Relaxed surfaces of ThBi4O12 (P-31m)

Miller indices refer to the conventional cell with roughly a = 5.5 Å, c = 9.6 Å. A slab's termination, or an adsorbate's site, needn't be the most stable one. Unless it was free, the lattice is the bulk crystal's, which may come from another functional.

A (0001) slab (8 Bi, 24 O and 2 Th atoms), relaxed in r2SCAN+rVV10:
34
Lattice="5.5655 0 0 -2.7828 4.8199 0 0 0 32.5067" pbc="T T F"
O 2.027 0 7.789
O -1.013 1.755 7.789
O 1.769 3.064 7.789
Bi 2.783 1.607 8.804
Bi 0 3.213 8.804
O 3.595 0 10.077
O 0.985 1.706 10.077
O -1.798 3.114 10.077
Th 0 0 11.368
O 1.973 0 12.655
O -0.987 1.709 12.655
O 1.796 3.111 12.655
Bi 2.783 1.607 13.927
Bi 0 3.213 13.927
O 3.557 0 14.935
O 1.004 1.74 14.935
O -1.778 3.08 14.935
O 2.009 0 17.572
O -1.004 1.74 17.572
O 1.778 3.08 17.572
Bi 2.783 1.607 18.58
Bi 0 3.213 18.58
O 3.593 0 19.851
O 0.987 1.709 19.851
O -1.796 3.111 19.851
Th 0 0 21.138
O 1.97 0 22.43
O -0.985 1.706 22.43
O 1.798 3.114 22.43
Bi 2.783 1.607 23.702
Bi 0 3.213 23.702
O 3.539 0 24.718
O 1.013 1.755 24.718
O -1.769 3.064 24.718

A (0001) slab (12 Bi, 36 O and 3 Th atoms), relaxed in r2SCAN+rVV10 with the first 17 atoms held:
51
Lattice="5.5655 0 0 -2.7828 4.8199 0 0 0 42.2651" pbc="T T F"
O 2.007 0 17.568
O -1.004 1.738 17.568
O 1.779 3.081 17.568
Bi 2.783 1.607 18.575
Bi 0 3.213 18.575
O 3.592 0 19.847
O 0.987 1.709 19.847
O -1.796 3.11 19.847
Th 0 0 21.133
O 1.974 0 22.418
O -0.987 1.709 22.418
O 1.796 3.11 22.418
Bi 2.783 1.607 23.69
Bi 0 3.213 23.69
O 3.558 0 24.697
O 1.004 1.738 24.697
O -1.779 3.081 24.697
O 2.027 0 7.789
O -1.013 1.755 7.789
O 1.769 3.064 7.789
Bi 2.783 1.607 8.804
Bi 0 3.213 8.804
O 3.595 0 10.077
O 0.985 1.706 10.077
O -1.798 3.114 10.077
Th 0 0 11.368
O 1.973 0 12.655
O -0.987 1.709 12.655
O 1.796 3.111 12.655
Bi 2.783 1.607 13.927
Bi 0 3.213 13.927
O 3.557 0 14.935
O 1.004 1.74 14.935
O -1.778 3.08 14.935
O 2.009 0 27.33
O -1.004 1.74 27.33
O 1.778 3.08 27.33
Bi 2.783 1.607 28.338
Bi 0 3.213 28.338
O 3.593 0 29.61
O 0.987 1.709 29.61
O -1.796 3.111 29.61
Th 0 0 30.897
O 1.97 0 32.188
O -0.985 1.706 32.188
O 1.798 3.114 32.188
Bi 2.783 1.607 33.461
Bi 0 3.213 33.461
O 3.539 0 34.476
O 1.013 1.755 34.476
O -1.769 3.064 34.476
